Relaxed structures from a DFT study of an O vacancy near the interface of amorphous HfO2 on amorphous InGa3Zn2O8

They can include metastable forms and reference structures, such as a clean host or a free molecule. Learned potentials proposed many of the starting structures, and made any amorphous part.

A reaction's end (Ga30H2Hf40In10O159Zn20, charge +2), relaxed in r2SCAN:
261
Lattice="11 0 0 0 11 0 0 0 25.96" pbc="T T T"
Ga 0.892 4.824 0.198
O 0.666 1.325 0.363
Ga 1.835 9.35 0.544
O 4.541 5.731 0.728
O 4.306 10.985 0.653
O 0.552 8.051 0.827
O 10.305 5.817 0.941
O 3.474 8.455 0.902
Zn 4.794 1.883 0.982
In 9.761 2.436 1.089
O 7.723 9.952 1.309
Zn 7.31 0.842 1.721
O 1.864 5.503 1.676
O 7.207 5.864 1.703
Zn 7.105 7.967 1.775
In 9.814 9.805 1.821
O 1.066 10.363 1.928
Ga 1.435 1.296 2.114
O 6.234 2.622 2.14
Zn 5.732 4.578 2.068
Ga 4.524 9.775 2.091
O 3.187 2.033 2.177
Ga 0.539 6.77 2.269
O 9.058 7.776 2.329
O 0.618 3.039 2.363
O 9.357 0.854 2.461
O 8.914 3.719 2.544
Ga 8.92 5.606 2.525
In 3.494 6.77 2.452
Zn 2.675 3.847 2.704
O 5.253 8.081 2.856
O 5.802 0.056 2.992
O 1.74 7.851 3.166
O 4.277 4.923 3.388
O 3.369 10.171 3.479
Zn 7.561 2.883 3.617
O 10.614 5.797 3.555
Zn 4.094 1.02 3.69
Ga 1.529 9.662 3.717
Ga 0.204 4.073 3.871
O 1.185 0.761 4.039
O 10.33 9.641 3.989
O 8.197 6.048 4.289
In 10.099 0.81 4.487
In 9.074 7.952 4.479
Ga 6.767 10.654 4.489
O 1.936 4.281 4.566
Ga 5.461 7.887 4.711
O 7.115 8.886 4.706
O 8.043 0.979 4.944
O 3.497 6.926 4.903
O 10.27 2.981 5.021
O 6.646 3.549 5.128
Ga 3.499 5.072 5.169
O 3.727 1.947 5.277
Ga 7.229 5.2 5.548
O 1.648 9.369 5.598
O 5.905 6.442 5.724
O 5.915 0.242 6.019
In 1.928 1.205 5.971
Ga 2.787 8.073 6.13
Zn 5.094 2.892 6.176
O 4.602 8.72 6.376
O 10.822 0.339 6.547
O 9.751 7.908 6.452
Zn 0.005 9.347 6.642
Ga 7.491 1.139 6.771
Ga 10.502 3.414 6.784
O 4.106 4.528 6.855
Ga 4.76 10.413 7.144
O 1.113 2.648 7.254
O 7.913 5.246 7.298
O 3.045 0.039 7.419
O 10.531 5.145 7.352
Zn 5.703 7.267 7.409
O 6.342 2.341 7.606
O 9.134 2.34 7.557
Ga 9.102 6.661 7.63
O 2.054 7.508 7.731
O 8.326 10.806 7.837
Ga 9.973 0.654 8.218
Zn 0.944 5.955 8.23
O 7.403 7.711 8.274
In 7.743 3.611 8.637
O 0.356 9.866 8.672
O 5.749 10.474 8.696
Ga 4.272 4.697 8.765
Zn 1.981 2.592 8.872
O 4.595 6.664 8.891
Ga 7.427 9.484 8.89
Ga 2.179 10.342 8.891
Zn 5.495 1.554 9.245
O 3.886 2.912 9.202
O 10.175 6.955 9.219
Ga 2.871 7.443 9.461
O 2.414 5.556 9.573
O 3.455 9.216 9.634
O 6.086 4.617 9.7
O 1.965 0.786 9.964
Ga 10.682 8.723 10.011
O 10 1.139 10.053
O 7.256 2.022 10.101
In 6.291 6.69 10.238
O 8.914 9.402 10.163
O 8.888 4.157 10.421
O 6.382 8.874 10.548
O 1.343 3.236 10.576
O 1.304 7.887 10.631
Ga 9.532 5.904 10.665
Ga 4.841 9.978 10.729
O 4.841 0.813 10.921
Ga 8.414 0.945 11.035
O 8.13 6.874 11.212
Zn 0.689 0.324 11.312
In 3.245 2.054 11.292
Ga 1.906 4.934 11.314
Zn 6.969 3.531 11.385
In 10.494 3.09 11.489
O 10.98 5.281 11.592
Ga 7.925 8.81 11.706
O 3.494 4.063 11.809
O 5.025 6.693 11.924
O 10.962 9.578 11.933
O 7.769 10.721 12.228
Ga 0.995 8.014 12.526
O 4.491 9.525 12.476
O 10.585 1.293 12.624
O 8.019 2.164 12.627
Ga 4.705 5.086 12.655
O 2.317 0.872 12.798
O 2.027 6.284 12.817
O 6.152 4.023 13.005
H 8.567 2.755 13.179
O 0.944 3.562 13.223
Zn 5.598 8.12 13.203
O 10.454 7.248 13.35
O 7.518 8.268 13.4
Zn 9.978 10.484 13.356
H 9.442 4.202 13.604
Zn 3.19 10.252 13.588
Hf 0.194 5.376 13.801
Hf 7.058 0.73 14.099
O 1.949 8.597 14.069
Hf 1.129 1.811 14.195
O 4.274 5.19 14.496
Zn 8.838 7.353 14.501
Hf 3.08 6.901 14.719
O 8.623 10.633 14.741
O 5.308 1.836 14.79
O 4.835 7.878 14.971
O 0.29 10.944 15.047
Hf 5.692 3.845 15.087
O 5.971 10.44 15.246
O 10.454 2.383 15.26
O 1.577 5.609 15.288
O 7.92 2.097 15.357
O 10.031 5.665 15.513
O 2.978 10.636 15.472
O 2.353 2.517 15.571
O 7.277 4.935 15.596
Hf 9.079 3.896 15.879
Hf 9.584 0.797 16.075
O 7.932 7.719 16.173
Hf 1.327 9.495 16.192
Hf 4.568 0.578 16.307
Hf 6.137 8.7 16.394
O 2.529 7.662 16.569
O 10.851 7.973 16.644
Hf 0.653 6.12 17.037
O 0.046 3.947 17.101
O 5.347 3.918 17.062
Hf 1.915 3.047 17.387
O 10.175 10.313 17.419
O 6.022 1.141 17.643
O 5.429 7.168 17.584
O 4.75 9.755 17.57
O 8.461 4.243 17.721
Hf 6.825 5.587 17.76
Hf 9.084 8.428 17.769
O 3.531 1.781 17.884
O 9.421 1.788 17.859
O 7.428 9.642 17.88
O 2.093 10.01 17.902
O 2.241 4.964 17.98
Hf 3.583 8.09 18.391
O 1.004 1.619 18.5
O 8.204 6.791 18.694
Hf 5.327 2.79 18.807
Hf 10.067 3.582 18.925
O 10.736 5.72 18.872
O 1.623 7.537 19.018
Hf 10.204 0.385 19.177
Hf 6.56 10.998 19.291
Hf 2.731 0.401 19.353
O 6.11 4.731 19.402
O 10.107 8.403 19.541
O 3.812 6.467 19.671
O 6.993 2.077 19.811
Hf 1.782 5.649 19.93
O 4.704 0.904 19.98
O 3.395 9.426 20.028
O 8.481 10.779 20.094
O 0.837 3.817 20.18
O 0.834 10.73 20.21
O 8.892 4.471 20.276
O 9.949 2.025 20.425
O 4.215 3.413 20.408
Hf 9.446 6.453 20.445
Hf 0.903 8.731 20.569
O 6.217 9.759 20.931
O 2.409 1.569 21.08
Hf 4.742 5.317 21.155
Hf 7.61 3.265 21.325
O 0.393 6.73 21.276
O 8.081 7.669 21.318
Hf 0.61 2.262 21.521
O 2.664 5.552 21.74
Hf 8.166 9.61 21.817
Hf 4.423 9.027 21.851
Hf 4.238 1.997 22.006
O 6.634 4.901 21.971
O 5.318 7.167 21.997
O 10.318 9.417 21.953
O 2.325 8.395 22.086
O 6.243 2.124 22.503
O 9.125 5.682 22.463
O 4.255 10.946 22.504
O 8.723 2.793 22.933
O 4.262 3.962 22.885
Hf 7.253 6.669 22.953
O 0.499 3.472 23.084
Hf 1.668 6.735 23.088
O 0.474 0.919 23.203
O 7.223 8.705 23.474
O 8.728 10.741 23.488
Hf 10.723 10.136 23.766
Hf 9.681 4.365 23.867
O 3.195 1.7 23.991
O 0.389 8.186 23.973
O 4.296 8.905 23.998
Hf 7.126 2.187 24.416
O 3.135 6.345 24.398
O 0.336 5.767 24.5
O 5.821 5.952 24.46
Hf 3.954 10.844 24.546
O 6.099 0.292 24.675
Hf 1.298 2.173 24.653
O 8.503 6.587 24.727
Hf 4.173 4.47 24.777
O 1.936 10.283 24.935
O 8.051 3.927 25.047
Hf 7.532 9.948 25.144
O 5.445 2.987 25.392
Hf 10.227 7.337 25.395
Hf 4.662 7.449 25.36
O 10.7 3.477 25.508
O 2.356 3.812 25.458
O 9.646 9.404 25.505
Zn 7.239 5.486 25.807
O 8.23 1.273 25.884
O 6.316 8.382 25.95

A reaction's end (Ga30H2Hf40In10O159Zn20, charge +2), relaxed in r2SCAN:
261
Lattice="11 0 0 0 11 0 0 0 25.96" pbc="T T T"
Ga 0.911 4.825 0.201
O 0.683 1.329 0.373
Ga 1.843 9.362 0.555
O 4.558 5.731 0.741
O 4.316 10.99 0.651
O 10.321 5.82 0.934
O 0.532 8.088 0.851
O 3.477 8.46 0.91
Zn 4.819 1.881 1.003
In 9.785 2.448 1.094
O 7.75 9.969 1.293
Zn 7.336 0.855 1.707
O 1.873 5.519 1.673
O 7.213 5.864 1.701
Zn 7.116 7.978 1.769
In 9.835 9.809 1.811
O 1.089 10.381 1.937
Ga 1.448 1.305 2.127
O 6.268 2.625 2.139
Zn 5.75 4.577 2.088
Ga 4.532 9.781 2.093
O 3.2 2.036 2.178
Ga 0.548 6.78 2.273
O 9.055 7.777 2.324
O 0.631 3.054 2.356
O 9.373 0.865 2.454
O 8.934 3.735 2.547
Ga 8.921 5.623 2.535
In 3.501 6.774 2.47
Zn 2.678 3.847 2.709
O 5.263 8.086 2.849
O 5.805 0.062 2.965
O 1.744 7.867 3.162
O 4.277 4.915 3.388
O 3.381 10.172 3.488
Zn 7.594 2.873 3.629
O 10.615 5.812 3.554
Zn 4.094 1.016 3.705
Ga 1.534 9.678 3.724
Ga 0.188 4.08 3.865
O 1.187 0.778 4.05
O 10.328 9.653 3.971
O 8.194 6.065 4.291
In 10.096 0.806 4.489
In 9.076 7.969 4.476
Ga 6.767 10.667 4.462
O 1.919 4.287 4.56
Ga 5.471 7.907 4.707
O 7.12 8.905 4.695
O 8.028 1.005 4.918
O 3.487 6.921 4.876
O 10.256 2.978 5.007
O 6.639 3.566 5.108
O 3.7 2.004 5.244
Ga 3.483 5.073 5.163
Ga 7.213 5.215 5.54
O 1.627 9.367 5.591
O 5.89 6.457 5.716
O 5.874 0.27 5.96
In 1.91 1.289 5.978
Zn 5.076 2.924 6.147
Ga 2.772 8.072 6.095
O 4.583 8.73 6.342
O 9.733 7.94 6.448
O 10.808 0.36 6.553
Ga 7.439 1.166 6.742
Zn 0.007 9.361 6.665
Ga 10.437 3.433 6.773
O 4.081 4.544 6.848
Ga 4.741 10.426 7.103
O 1.061 2.699 7.269
O 10.489 5.181 7.269
O 7.886 5.253 7.288
O 3.032 0.074 7.382
Zn 5.653 7.267 7.409
O 9.067 2.366 7.539
O 6.28 2.348 7.581
Ga 9.07 6.676 7.601
O 2.033 7.491 7.683
O 8.283 10.812 7.773
Zn 0.928 5.941 8.137
Ga 9.895 0.688 8.181
O 7.377 7.716 8.238
In 7.652 3.64 8.647
O 5.736 10.47 8.642
O 0.369 9.852 8.672
Ga 4.224 4.697 8.757
Zn 1.857 2.636 8.932
O 4.536 6.691 8.892
Ga 7.401 9.491 8.851
Ga 2.18 10.369 8.858
Zn 5.423 1.56 9.217
O 3.792 2.917 9.214
O 10.174 6.961 9.176
Ga 2.824 7.441 9.422
O 2.353 5.515 9.512
O 5.995 4.648 9.641
O 3.426 9.219 9.581
O 1.947 0.801 9.955
O 9.907 1.105 10.02
Ga 10.667 8.699 9.989
O 7.147 2.076 10.072
O 8.888 9.426 10.128
In 6.278 6.68 10.208
O 8.826 4.221 10.379
O 6.342 8.861 10.514
O 1.135 3.218 10.621
Ga 9.521 5.92 10.611
O 1.31 7.828 10.603
Ga 4.798 9.942 10.708
O 4.79 0.763 10.866
Ga 8.298 1.01 11.017
Zn 0.5 0.328 11.072
O 8.14 6.942 11.142
Ga 1.785 4.908 11.226
In 3.233 2.035 11.282
Zn 7.105 3.491 11.527
In 10.306 3.032 11.664
O 10.911 5.33 11.651
Ga 7.889 8.872 11.665
O 3.34 4.056 11.82
O 10.984 9.547 11.834
O 5.115 6.591 11.956
O 7.588 10.783 12.178
O 4.398 9.407 12.425
O 8.412 2.28 12.456
Ga 1.06 8.053 12.499
Ga 4.647 4.994 12.621
O 10.829 1.156 12.654
O 2.085 6.334 12.816
H 7.811 5.854 12.862
O 2.571 1.007 12.962
O 5.986 3.797 13.021
Zn 5.605 8.09 13.164
O 0.706 3.58 13.309
H 7.779 5.369 13.435
O 10.534 7.375 13.412
O 7.518 8.313 13.364
Zn 10.156 10.422 13.359
Zn 3.264 10.295 13.604
Hf 0.303 5.495 13.793
Hf 7.149 0.742 14.057
O 1.991 8.629 14.091
Hf 1.18 1.808 14.185
Zn 8.794 7.255 14.391
O 4.224 5.196 14.473
O 8.728 10.622 14.63
Hf 3.123 6.939 14.704
O 5.372 1.795 14.84
O 9.656 5.302 14.875
O 4.891 7.878 14.97
Hf 5.556 3.809 15.143
O 0.393 10.924 15.078
O 6.095 10.432 15.237
O 10.528 2.328 15.348
O 8.008 2.013 15.388
O 1.533 5.742 15.358
O 2.433 2.607 15.534
O 3.061 10.585 15.524
O 7.181 4.777 15.703
Hf 9.066 3.75 15.952
Hf 9.646 0.721 16.058
O 7.998 7.648 16.148
Hf 1.393 9.482 16.198
Hf 4.659 0.538 16.317
Hf 6.227 8.669 16.366
O 2.638 7.651 16.615
O 10.903 7.873 16.653
O 5.217 3.893 17.122
O 0.105 4.08 17.076
Hf 0.93 6.219 17.256
Hf 1.96 3.05 17.351
O 10.249 10.263 17.419
O 5.504 7.152 17.596
O 4.867 9.733 17.606
O 6.074 1.145 17.652
O 9.47 1.799 17.823
O 8.538 4.274 17.773
Hf 6.857 5.542 17.787
Hf 9.143 8.363 17.761
O 7.52 9.619 17.839
O 3.545 1.727 17.865
O 2.14 9.97 17.93
O 2.375 4.903 18.079
Hf 3.696 8.075 18.427
O 1.022 1.654 18.485
O 8.243 6.766 18.716
Hf 5.326 2.753 18.836
Hf 10.163 3.604 18.936
O 10.827 5.707 18.946
O 1.701 7.454 18.997
Hf 10.232 0.397 19.15
Hf 2.766 0.392 19.349
Hf 6.599 10.961 19.263
O 6.187 4.66 19.438
O 10.181 8.35 19.535
O 3.897 6.468 19.73
O 7.022 2.034 19.817
O 4.73 0.887 19.971
Hf 1.864 5.592 20.04
O 3.429 9.409 20.043
O 8.525 10.75 20.066
O 0.9 3.795 20.241
O 0.853 10.73 20.195
O 8.984 4.457 20.321
O 9.991 2.017 20.407
O 4.229 3.412 20.439
Hf 9.501 6.446 20.484
Hf 0.952 8.728 20.565
O 6.25 9.74 20.905
O 2.448 1.535 21.089
Hf 4.816 5.302 21.206
Hf 7.64 3.252 21.297
O 0.467 6.721 21.305
O 8.127 7.667 21.332
Hf 0.642 2.202 21.532
O 2.741 5.558 21.82
Hf 8.2 9.609 21.805
Hf 4.468 9.02 21.871
O 10.374 9.396 21.944
Hf 4.269 1.991 22.032
O 6.705 4.905 21.992
O 5.363 7.161 22.026
O 2.359 8.407 22.093
O 6.277 2.126 22.497
O 9.184 5.723 22.519
O 4.314 10.939 22.515
O 8.767 2.772 22.899
O 4.325 3.955 22.917
Hf 7.287 6.689 22.986
O 0.554 3.44 23.082
Hf 1.704 6.76 23.131
O 0.508 0.904 23.215
O 7.206 8.74 23.447
O 8.767 10.73 23.467
Hf 9.745 4.316 23.827
Hf 10.756 10.124 23.769
O 3.229 1.692 23.991
O 0.432 8.191 24.001
O 4.303 8.896 24.01
Hf 7.146 2.206 24.414
O 3.152 6.347 24.441
O 0.353 5.765 24.5
O 5.841 5.959 24.476
Hf 3.983 10.835 24.558
O 6.129 0.306 24.682
Hf 1.335 2.161 24.669
Hf 4.203 4.476 24.808
O 8.469 6.712 24.774
O 1.955 10.295 24.944
O 8.085 3.964 24.99
Hf 7.559 9.952 25.132
O 5.478 2.993 25.41
Hf 10.241 7.334 25.404
Hf 4.681 7.45 25.388
O 10.726 3.474 25.501
O 2.381 3.805 25.469
O 9.672 9.42 25.495
Zn 7.28 5.491 25.808
O 8.264 1.305 25.869
O 6.319 8.414 25.953

A reaction's end (Ga30H2Hf40In10O159Zn20, charge +2), relaxed in r2SCAN:
261
Lattice="11 0 0 0 11 0 0 0 25.96" pbc="T T T"
Ga 0.868 4.823 0.203
O 0.641 1.325 0.393
Ga 1.805 9.363 0.564
O 4.52 5.723 0.737
O 4.283 10.987 0.656
O 10.282 5.825 0.94
O 0.467 8.112 0.864
O 3.437 8.454 0.909
Zn 4.79 1.878 1.004
In 9.752 2.442 1.099
O 7.721 9.965 1.287
Zn 7.305 0.849 1.697
O 1.834 5.523 1.671
O 7.178 5.855 1.7
Zn 7.08 7.974 1.765
In 9.806 9.8 1.811
O 1.069 10.382 1.956
Ga 1.42 1.301 2.139
O 6.242 2.623 2.137
Zn 5.714 4.571 2.091
Ga 4.5 9.775 2.092
O 3.172 2.032 2.179
Ga 0.514 6.787 2.273
O 9.012 7.777 2.332
O 0.605 3.054 2.361
O 9.345 0.857 2.455
Ga 8.89 5.629 2.531
In 3.468 6.766 2.469
O 8.919 3.737 2.559
Zn 2.638 3.842 2.707
O 5.229 8.08 2.849
O 5.778 0.06 2.954
O 1.721 7.867 3.153
O 4.237 4.907 3.385
O 3.364 10.168 3.501
Zn 7.568 2.87 3.622
O 10.587 5.82 3.558
Zn 4.067 1.014 3.707
Ga 1.52 9.671 3.738
Ga 0.147 4.083 3.861
O 10.298 9.649 3.978
O 1.169 0.78 4.067
O 8.167 6.069 4.287
Ga 6.742 10.665 4.449
In 10.075 0.8 4.488
In 9.044 7.97 4.485
O 1.879 4.265 4.57
Ga 5.431 7.906 4.706
O 7.085 8.904 4.702
O 8.005 1.002 4.908
O 3.446 6.905 4.881
O 10.235 2.977 5.016
O 6.617 3.567 5.101
O 3.676 2.027 5.232
Ga 3.44 5.061 5.163
Ga 7.187 5.218 5.531
O 1.599 9.331 5.598
O 5.861 6.454 5.711
O 5.839 0.281 5.936
In 1.883 1.35 5.985
Zn 5.052 2.94 6.138
Ga 2.73 8.032 6.12
O 4.543 8.72 6.335
O 9.698 7.947 6.463
O 10.793 0.363 6.551
Ga 7.411 1.169 6.723
Zn 10.984 9.359 6.664
Ga 10.404 3.446 6.777
O 4.047 4.546 6.85
Ga 4.697 10.428 7.064
O 1.016 2.712 7.312
O 7.883 5.247 7.267
O 10.48 5.188 7.293
O 3.001 0.098 7.36
Zn 5.624 7.263 7.402
O 9.038 2.365 7.532
O 6.261 2.357 7.565
Ga 9.075 6.658 7.61
O 1.996 7.442 7.706
O 8.259 10.815 7.755
Ga 9.874 0.692 8.163
Zn 0.904 5.895 8.24
O 7.358 7.692 8.237
In 7.639 3.655 8.631
O 5.711 10.458 8.591
O 0.363 9.848 8.668
Ga 4.196 4.707 8.761
Ga 7.386 9.481 8.803
Ga 2.156 10.403 8.841
O 4.503 6.691 8.88
Zn 1.769 2.713 8.999
Zn 5.428 1.559 9.168
O 3.744 2.93 9.199
O 10.145 6.943 9.221
Ga 2.8 7.431 9.439
O 3.386 9.222 9.539
O 5.977 4.663 9.612
O 2.324 5.513 9.612
O 1.93 0.836 9.949
O 9.897 1.079 9.998
Ga 10.671 8.701 9.986
O 7.138 2.104 10.06
O 8.893 9.402 10.1
In 6.263 6.689 10.19
O 8.82 4.234 10.373
O 6.336 8.883 10.45
O 1.284 7.824 10.628
Ga 4.78 9.941 10.627
O 1.081 3.254 10.718
Ga 9.465 5.937 10.671
O 4.813 0.755 10.798
Ga 8.302 1.039 10.983
Zn 0.457 0.409 11.053
In 3.28 2.034 11.222
O 8.078 6.937 11.225
Ga 1.787 4.899 11.385
Zn 7.186 3.538 11.489
Ga 7.85 8.905 11.604
O 3.411 4.035 11.824
O 10.816 5.35 11.786
O 0.037 9.591 11.85
In 10.282 3.155 11.871
O 4.988 6.672 11.87
O 7.635 10.809 12.168
O 4.365 9.389 12.326
O 8.431 2.25 12.444
Ga 1.083 8.056 12.513
Ga 4.695 5.047 12.555
O 10.95 1.272 12.723
O 2.728 0.989 12.939
O 1.983 6.299 12.855
O 6.216 4.121 12.963
Zn 5.533 8.093 13.14
O 7.398 8.465 13.305
O 1.008 3.708 13.379
Zn 10.384 10.505 13.399
O 10.527 7.455 13.542
Zn 3.37 10.262 13.607
Hf 0.161 5.533 13.917
H 9.629 4.227 13.955
Hf 7.314 0.689 14.075
Hf 1.414 1.91 14.114
O 2.069 8.598 14.08
O 4.313 5.221 14.431
Zn 8.916 8.168 14.36
O 5.657 1.975 14.677
Hf 3.155 6.89 14.724
O 8.918 10.508 14.667
Hf 5.809 3.977 15.031
O 4.886 7.922 14.966
O 0.577 10.889 15.058
O 8.363 1.97 15.315
O 6.122 10.556 15.265
O 1.571 5.669 15.376
O 2.856 2.353 15.522
O 3.305 10.518 15.526
O 0.039 2.326 15.618
O 7.462 4.849 15.634
O 10.007 5.782 15.774
H 9.228 6.381 15.789
Hf 9.228 3.743 16.036
Hf 9.891 0.728 16.071
Hf 4.571 0.951 16.116
O 8.083 7.817 16.068
Hf 1.565 9.443 16.161
Hf 6.188 8.765 16.416
O 2.696 7.612 16.619
O 0.012 8.033 16.698
O 5.429 3.879 17.027
Hf 1.842 2.978 17.196
O 0.049 4.088 17.168
Hf 0.813 6.212 17.214
O 5.546 7.087 17.51
O 10.196 10.313 17.471
O 5.943 1.135 17.581
O 9.529 1.826 17.8
O 8.495 4.179 17.809
Hf 6.873 5.513 17.82
Hf 9.166 8.428 17.776
O 7.531 9.635 17.837
O 3.507 1.841 17.892
O 4.981 9.606 17.888
O 2.185 10.035 17.889
O 2.284 4.796 18.041
O 1.035 1.687 18.497
Hf 3.722 8.013 18.453
O 8.277 6.771 18.648
Hf 5.29 2.769 18.812
Hf 10.142 3.616 19.01
O 10.803 5.712 18.971
O 1.69 7.434 18.981
Hf 10.137 0.4 19.202
Hf 6.456 10.892 19.2
Hf 2.718 0.434 19.326
O 6.155 4.665 19.451
O 10.179 8.367 19.544
O 3.892 6.404 19.689
O 6.952 2.019 19.769
O 4.663 0.875 19.955
Hf 1.841 5.563 19.995
O 3.291 9.368 20.077
O 8.43 10.743 20.051
O 0.801 10.739 20.167
O 0.828 3.814 20.328
O 8.928 4.489 20.346
O 9.93 2.024 20.436
O 4.218 3.404 20.448
Hf 9.494 6.476 20.501
Hf 0.992 8.731 20.544
O 6.174 9.725 20.896
O 2.4 1.542 21.109
Hf 4.779 5.287 21.235
Hf 7.581 3.232 21.272
O 0.454 6.738 21.292
O 8.068 7.664 21.303
Hf 0.599 2.192 21.565
O 2.709 5.571 21.792
Hf 8.136 9.611 21.788
Hf 4.408 9.022 21.88
O 10.318 9.411 21.927
Hf 4.225 1.987 22.033
O 6.674 4.891 22.005
O 5.312 7.158 22.017
O 2.31 8.415 22.146
O 6.24 2.117 22.486
O 9.17 5.76 22.537
O 4.269 10.941 22.519
O 8.725 2.782 22.879
O 4.276 3.949 22.924
Hf 7.25 6.687 22.982
O 0.526 3.432 23.11
Hf 1.653 6.748 23.123
O 0.46 0.898 23.237
O 7.159 8.731 23.437
O 8.704 10.732 23.455
Hf 10.692 10.113 23.75
Hf 9.708 4.313 23.821
O 3.191 1.691 24.003
O 0.376 8.183 23.995
O 4.271 8.898 24.014
Hf 7.113 2.204 24.407
O 3.11 6.338 24.434
O 0.312 5.762 24.509
O 5.799 5.958 24.47
Hf 3.943 10.835 24.565
O 6.093 0.307 24.685
Hf 1.299 2.149 24.689
Hf 4.159 4.47 24.819
O 8.416 6.725 24.785
O 8.046 3.968 24.977
O 1.925 10.296 24.956
Hf 7.514 9.941 25.125
O 5.446 2.991 25.408
Hf 10.193 7.334 25.403
Hf 4.636 7.445 25.381
O 10.682 3.472 25.506
O 2.341 3.798 25.485
O 9.619 9.418 25.48
Zn 7.235 5.488 25.805
O 8.23 1.316 25.868
O 6.272 8.412 25.957
